Relaxed structures: Fm-3m NaF(100) on Pa-3 PtP2(110)

9 cells of NaF(100) on 2 of PtP2(110), with [011] along [1-11]; the film is strained by +2.6% and −3.3% in the plane and +0.3% along its normal. The learned potential PET-MAD placed the film on the substrate, for up to three pairs of terminations. DFT then relaxed up to 6 Å on each side of the interface, with the rest of the substrate held and the rest of the film rigid, and the same atoms of each slab alone.

The interface (72 F, 72 Na, 88 P and 44 Pt atoms), relaxed in r2SCAN+rVV10:
276
Lattice="5.7128 8.0792 0 -5.7128 8.0792 0 0 0 53.76" pbc="T T F"
P -2.155 8.994 6.804
P 3.558 8.994 6.804
P 2.208 4.768 7.516
P 2.208 12.847 7.516
P -2.124 3.024 7.747
P -2.124 11.103 7.747
Pt -0.107 0.213 7.771
Pt 0.047 3.969 7.803
Pt -0.107 8.292 7.771
Pt 0.047 12.048 7.803
P -3.516 8.157 8.407
P 2.197 8.157 8.407
P -0.633 6.109 8.58
P -0.633 14.188 8.58
Pt -2.838 6.041 9.535
Pt 2.874 6.041 9.535
P 0.661 2.872 9.685
P 0.661 10.951 9.685
P -0.654 1.165 9.755
P -0.654 9.244 9.755
Pt -2.871 10.087 9.782
Pt 2.842 10.087 9.782
P 0.617 6.07 10.425
P 0.617 14.149 10.425
P -2.233 4.07 10.772
P -2.233 12.15 10.772
Pt -0.002 4.056 11.647
P -2.236 7.157 11.632
P 3.477 7.157 11.632
Pt -0.002 12.135 11.647
Pt -0.001 8.055 11.674
P -3.496 8.92 11.707
P 2.217 8.92 11.707
Pt -0.001 16.134 11.674
P 2.228 4.04 12.55
P 2.228 12.119 12.55
P -0.628 2.02 12.794
P -0.628 10.099 12.794
P -0.628 5.171 13.682
Pt -2.856 6.059 13.682
Pt 2.856 6.059 13.682
P 0.628 6.947 13.682
Pt -2.856 10.099 13.682
Pt 2.856 10.099 13.682
P -0.628 13.251 13.682
P 0.628 15.027 13.682
P 0.628 2.02 14.57
P 0.628 10.099 14.57
P -2.229 8.079 14.813
P 3.484 8.079 14.813
Pt 0 0 15.701
P -2.229 3.152 15.701
Pt 0 4.04 15.701
P -3.484 4.928 15.701
P 2.228 4.928 15.701
Pt 0 8.079 15.701
P -2.229 11.231 15.701
Pt 0 12.119 15.701
P -3.484 8.079 16.589
P 2.228 8.079 16.589
P -0.628 6.059 16.833
P -0.628 14.139 16.833
P -0.628 1.132 17.721
P 0.628 2.908 17.721
Pt -2.856 6.059 17.721
Pt 2.856 6.059 17.721
P -0.628 9.211 17.721
Pt -2.856 10.099 17.721
Pt 2.856 10.099 17.721
P 0.628 10.987 17.721
P 0.628 6.059 18.609
P 0.628 14.139 18.609
P -2.228 4.04 18.853
P -2.228 12.119 18.853
Pt 0 0 19.741
Pt 0 4.04 19.741
P -2.228 7.191 19.741
P 3.484 7.191 19.741
Pt 0 8.079 19.741
P -3.484 8.967 19.741
P 2.228 8.967 19.741
Pt 0 12.119 19.741
P 2.228 4.04 20.629
P 2.228 12.119 20.629
P -0.628 2.02 20.873
P -0.628 10.099 20.873
P -0.628 5.171 21.761
Pt -2.856 6.059 21.761
Pt 2.856 6.059 21.761
P 0.628 6.947 21.761
Pt -2.856 10.099 21.761
Pt 2.856 10.099 21.761
P -0.628 13.251 21.761
P 0.628 15.027 21.761
P 0.628 2.02 22.649
P 0.628 10.099 22.649
P -2.229 8.079 22.892
P 3.484 8.079 22.892
P -2.227 3.188 23.734
P -2.218 11.265 23.737
Pt -0.002 4.061 23.771
P -3.483 4.963 23.808
P 2.235 4.96 23.811
Pt 0.008 8.065 23.797
Pt -0.002 12.143 23.782
Pt 0.005 16.136 23.796
P -3.485 8.049 24.668
P 2.227 8.05 24.67
P -0.614 6.065 25.007
P -0.61 14.128 25.018
P 0.646 2.855 25.669
Pt -2.848 10.097 25.675
Pt 2.85 10.109 25.674
P 0.636 10.999 25.749
P -0.677 1.155 25.777
P -0.65 9.251 25.788
Pt -2.869 6.082 25.882
Pt 2.852 6.081 25.892
P -2.184 3.989 26.934
P 0.662 6.028 26.854
P 0.668 14.077 26.868
P -2.178 12.047 26.985
Pt -0.013 0.046 27.624
Pt 0.106 3.866 27.611
Pt -0.015 8.151 27.654
P -3.56 9.096 27.715
P 2.172 9.105 27.727
Pt 0.116 11.899 27.765
P -2.172 7.338 27.941
P 3.548 7.323 27.939
P 2.203 3.207 28.566
P 2.348 11.254 28.602
F -0.443 12.127 29.939
Na -0.952 14.389 30.749
F 0.045 7.599 30.916
Na -0.321 9.802 30.874
Na 0.355 5.359 30.992
F -4.459 6.71 31.007
Na -2.208 7.14 30.958
Na 2.261 8.017 31.004
F 4.464 8.537 30.999
Na -4.742 8.958 31.02
Na 1.661 12.588 31.017
Na -1.621 2.675 31.055
F 0.587 3.1 31.101
F -1.852 4.927 31.083
F 2.6 5.758 31.103
F -2.506 9.411 31.081
F 1.821 10.249 31.157
Na -2.889 11.633 31.165
F -0.921 14.289 33.237
F -1.588 2.662 33.344
Na 0.63 3.12 33.341
Na -1.876 4.916 33.318
F 0.35 5.373 33.314
Na 2.563 5.826 33.332
Na -4.428 6.718 33.277
F -2.2 7.155 33.297
Na 0.016 7.621 33.251
F 2.238 8.046 33.319
Na 4.463 8.485 33.276
F -4.745 8.955 33.32
Na -2.527 9.38 33.328
F -0.327 9.898 33.258
Na 1.913 10.28 33.348
F 1.572 12.539 33.291
F -2.799 11.648 33.356
Na -0.605 12.101 33.444
Na -1.569 2.663 35.609
F 0.654 3.122 35.612
F -1.882 4.914 35.603
Na 0.339 5.374 35.598
F 2.571 5.811 35.609
F -4.424 6.706 35.587
Na -2.2 7.157 35.593
F 0.019 7.616 35.582
Na 2.24 8.055 35.603
F 4.462 8.496 35.591
Na -4.744 8.951 35.602
F -2.518 9.402 35.607
Na -0.303 9.843 35.604
F 1.911 10.303 35.612
Na -2.844 11.645 35.63
F -0.609 12.098 35.637
Na 1.621 12.55 35.611
Na -0.927 14.349 35.597
F -1.566 2.67 37.896
Na 0.655 3.119 37.896
Na -1.884 4.915 37.896
F 0.338 5.363 37.896
Na 2.56 5.812 37.896
Na -4.423 6.71 37.896
F -2.201 7.159 37.896
Na 0.021 7.608 37.896
F 2.242 8.057 37.896
Na 4.464 8.505 37.896
F -4.74 8.954 37.896
Na -2.518 9.403 37.896
F -0.297 9.852 37.896
Na 1.925 10.301 37.896
F -2.836 11.647 37.896
Na -0.614 12.096 37.896
F 1.608 12.545 37.896
F -0.931 14.34 37.896
Na -1.566 2.67 40.176
F 0.655 3.119 40.176
F -1.884 4.915 40.176
Na 0.338 5.363 40.176
F 2.56 5.812 40.176
F -4.423 6.71 40.176
Na -2.201 7.159 40.176
F 0.021 7.608 40.176
Na 2.242 8.057 40.176
F 4.464 8.505 40.176
Na -4.74 8.954 40.176
F -2.518 9.403 40.176
Na -0.297 9.852 40.176
F 1.925 10.301 40.176
Na -2.836 11.647 40.176
F -0.614 12.096 40.176
Na 1.608 12.545 40.176
Na -0.931 14.34 40.176
F -1.566 2.67 42.456
Na 0.655 3.119 42.456
Na -1.884 4.915 42.456
F 0.338 5.363 42.456
Na 2.56 5.812 42.456
Na -4.423 6.71 42.456
F -2.201 7.159 42.456
Na 0.021 7.608 42.456
F 2.242 8.057 42.456
Na 4.464 8.505 42.456
F -4.74 8.954 42.456
Na -2.518 9.403 42.456
F -0.297 9.852 42.456
Na 1.925 10.301 42.456
F -2.836 11.647 42.456
Na -0.614 12.096 42.456
F 1.608 12.545 42.456
F -0.931 14.34 42.456
F 0.649 3.123 44.745
F -1.891 4.919 44.745
F 2.553 5.816 44.745
F -4.429 6.714 44.745
F 0.014 7.612 44.745
F 4.457 8.509 44.745
F -2.525 9.407 44.745
F 1.918 10.305 44.745
F -0.621 12.1 44.745
Na -1.573 2.674 44.751
Na 0.332 5.367 44.751
Na -2.207 7.163 44.751
Na 2.236 8.06 44.751
Na -4.746 8.958 44.751
Na -0.303 9.856 44.751
Na -2.842 11.651 44.751
Na 1.601 12.549 44.751
Na -0.938 14.344 44.751
Na 0.655 3.118 47.026
Na -1.884 4.913 47.026
Na 2.559 5.811 47.026
Na -4.423 6.709 47.026
Na 0.02 7.606 47.026
Na 4.464 8.504 47.026
Na -2.519 9.402 47.026
Na 1.925 10.299 47.026
Na -0.615 12.095 47.026
F -1.567 2.669 47.062
F 0.337 5.363 47.062
F -2.202 7.158 47.062
F 2.241 8.056 47.062
F -4.741 8.953 47.062
F -0.298 9.851 47.062
F -2.837 11.646 47.062
F 1.607 12.544 47.062
F -0.932 14.339 47.062

The strained slab of Fm-3m NaF(100) alone (72 F and 72 Na atoms), relaxed in r2SCAN+rVV10:
144
Lattice="5.7128 8.0792 0 -5.7128 8.0792 0 0 0 30.24" pbc="T T F"
Na -1.549 2.683 7.119
F 0.672 3.132 7.103
F -1.867 4.927 7.103
Na 0.354 5.377 7.119
F 2.576 5.825 7.103
F -4.406 6.722 7.103
Na -2.184 7.171 7.12
F 0.037 7.62 7.103
Na 2.259 8.07 7.12
F 4.481 8.518 7.103
Na -4.723 8.967 7.119
F -2.501 9.415 7.103
Na -0.28 9.864 7.119
F 1.942 10.314 7.103
Na -2.819 11.66 7.119
F -0.598 12.109 7.103
Na 1.624 12.557 7.119
Na -0.915 14.353 7.119
F -1.549 2.683 9.405
Na 0.671 3.131 9.402
Na -1.867 4.927 9.401
F 0.355 5.376 9.405
Na 2.576 5.825 9.4
Na -4.406 6.723 9.401
F -2.184 7.172 9.405
Na 0.037 7.619 9.405
F 2.259 8.069 9.405
Na 4.48 8.518 9.402
F -4.723 8.967 9.405
Na -2.501 9.416 9.4
F -0.279 9.865 9.405
Na 1.942 10.313 9.401
F -2.819 11.66 9.405
Na -0.597 12.11 9.401
F 1.625 12.558 9.405
F -0.914 14.354 9.405
Na -1.548 2.683 11.697
F 0.674 3.132 11.696
F -1.865 4.928 11.695
Na 0.356 5.376 11.697
F 2.578 5.826 11.696
F -4.404 6.723 11.695
Na -2.183 7.172 11.696
F 0.039 7.621 11.696
Na 2.261 8.07 11.697
F 4.483 8.519 11.696
Na -4.721 8.967 11.695
F -2.5 9.416 11.695
Na -0.278 9.864 11.696
F 1.944 10.314 11.697
Na -2.818 11.66 11.696
F -0.596 12.109 11.695
Na 1.626 12.558 11.696
Na -0.913 14.353 11.696
F -1.547 2.684 13.987
Na 0.675 3.132 13.987
Na -1.864 4.928 13.987
F 0.357 5.377 13.987
Na 2.579 5.825 13.987
Na -4.403 6.723 13.987
F -2.182 7.172 13.987
Na 0.04 7.621 13.987
F 2.262 8.07 13.987
Na 4.483 8.519 13.987
F -4.721 8.967 13.987
Na -2.499 9.416 13.987
F -0.278 9.865 13.987
Na 1.944 10.314 13.987
F -2.817 11.661 13.987
Na -0.595 12.109 13.987
F 1.627 12.558 13.987
F -0.912 14.354 13.987
Na -1.547 2.684 16.266
F 0.675 3.132 16.266
F -1.864 4.928 16.266
Na 0.357 5.377 16.266
F 2.579 5.825 16.266
F -4.403 6.723 16.266
Na -2.182 7.172 16.266
F 0.04 7.621 16.266
Na 2.262 8.07 16.266
F 4.483 8.519 16.266
Na -4.721 8.967 16.266
F -2.499 9.416 16.266
Na -0.278 9.865 16.266
F 1.944 10.314 16.266
Na -2.817 11.661 16.266
F -0.595 12.109 16.266
Na 1.627 12.558 16.266
Na -0.912 14.354 16.266
F -1.547 2.684 18.546
Na 0.675 3.132 18.546
Na -1.864 4.928 18.546
F 0.357 5.377 18.546
Na 2.579 5.825 18.546
Na -4.403 6.723 18.546
F -2.182 7.172 18.546
Na 0.04 7.621 18.546
F 2.262 8.07 18.546
Na 4.483 8.519 18.546
F -4.721 8.967 18.546
Na -2.499 9.416 18.546
F -0.278 9.865 18.546
Na 1.944 10.314 18.546
F -2.817 11.661 18.546
Na -0.595 12.109 18.546
F 1.627 12.558 18.546
F -0.912 14.354 18.546
Na -1.553 2.688 20.842
F 0.668 3.136 20.835
F -1.871 4.932 20.835
Na 0.351 5.381 20.842
F 2.572 5.83 20.835
F -4.41 6.727 20.835
Na -2.188 7.176 20.842
F 0.033 7.625 20.835
Na 2.255 8.074 20.842
F 4.476 8.523 20.835
Na -4.727 8.971 20.842
F -2.506 9.42 20.835
Na -0.284 9.869 20.842
F 1.937 10.318 20.835
Na -2.823 11.664 20.842
F -0.602 12.113 20.835
Na 1.62 12.562 20.842
Na -0.919 14.358 20.842
Na 0.674 3.131 23.117
Na -1.865 4.926 23.117
Na 2.579 5.824 23.117
Na -4.404 6.722 23.117
Na 0.039 7.619 23.117
Na 4.483 8.517 23.117
Na -2.5 9.415 23.117
Na 1.944 10.313 23.117
Na -0.595 12.108 23.117
F -1.548 2.683 23.153
F 0.356 5.376 23.153
F -2.183 7.171 23.153
F 2.261 8.069 23.153
F -4.722 8.967 23.153
F -0.278 9.864 23.153
F -2.817 11.66 23.153
F 1.626 12.557 23.153
F -0.913 14.353 23.153
